Relaxed crystal structures

ZrNb3O6 (R-3), relaxed in r2SCAN:
{"group": "R-3", "cell": {"a": 8.18, "c": 14.559}, "sites": [["Zr", "6c", 0, 0, 0.2768], ["Nb", "18f", 0.2094, 0.1877, 0.0776], ["O", "18f", 0.4133, 0.1697, -0.0032], ["O", "18f", 0.7957, 0.8176, 0.1721]]}

LiMo3O6 (P6322), relaxed in r2SCAN:
{"group": "P6_322", "cell": {"a": 4.934, "c": 10.667}, "sites": [["Li", "2c", "1/3", "2/3", 0.25], ["Mo", "6g", 0.3307, 0, 0], ["O", "12i", 0.6578, -0.0071, 0.1141]]}

ThNb3O6 (P6322), relaxed in r2SCAN:
{"group": "P6_322", "cell": {"a": 5.04, "c": 12.073}, "sites": [["Th", "2c", "1/3", "2/3", 0.25], ["Nb", "6g", 0.3296, 0, 0], ["O", "12i", 0.6632, -0.001, 0.1134]]}

LaNb3O6 (P6322), no spin, relaxed in r2SCAN:
{"group": "P6_322", "cell": {"a": 5.066, "c": 12.265}, "sites": [["La", "2c", "1/3", "2/3", 0.25], ["Nb", "6g", 0.3318, 0, 0], ["O", "12i", 0.6641, -0.002, 0.1061]]}

ZrNb3O6 (P6322), relaxed in r2SCAN:
{"group": "P6_322", "cell": {"a": 5.036, "c": 10.956}, "sites": [["Zr", "2c", "1/3", "2/3", 0.25], ["Nb", "6g", 0.3283, 0, 0], ["O", "12i", 0.6564, -0.007, 0.1242]]}

TiNb3O6 (P6322), relaxed in r2SCAN:
{"group": "P6_322", "cell": {"a": 5.05, "c": 10.46}, "sites": [["Ti", "2c", "1/3", "2/3", 0.25], ["Nb", "6g", 0.3309, 0, 0], ["O", "12i", 0.6537, -0.0116, 0.1243]]}

ZrNb3O6 (P6322), no spin, relaxed in r2SCAN:
{"group": "P6_322", "cell": {"a": 5.034, "c": 11.169}, "sites": [["Zr", "2c", "1/3", "2/3", 0.25], ["Nb", "2a", 0, 0, 0], ["Nb", "4f", "1/3", "2/3", 0.9903], ["O", "12i", 0.3287, 0.3457, 0.1205]]}

ScNb3O6 (P6322), relaxed in SCAN:
{"group": "P6_322", "cell": {"a": 5.034, "c": 10.959}, "sites": [["Sc", "2c", "1/3", "2/3", 0.25], ["Nb", "2a", 0, 0, 0], ["Nb", "4f", "1/3", "2/3", 0.989], ["O", "12i", 0.3262, 0.3493, 0.1184]]}
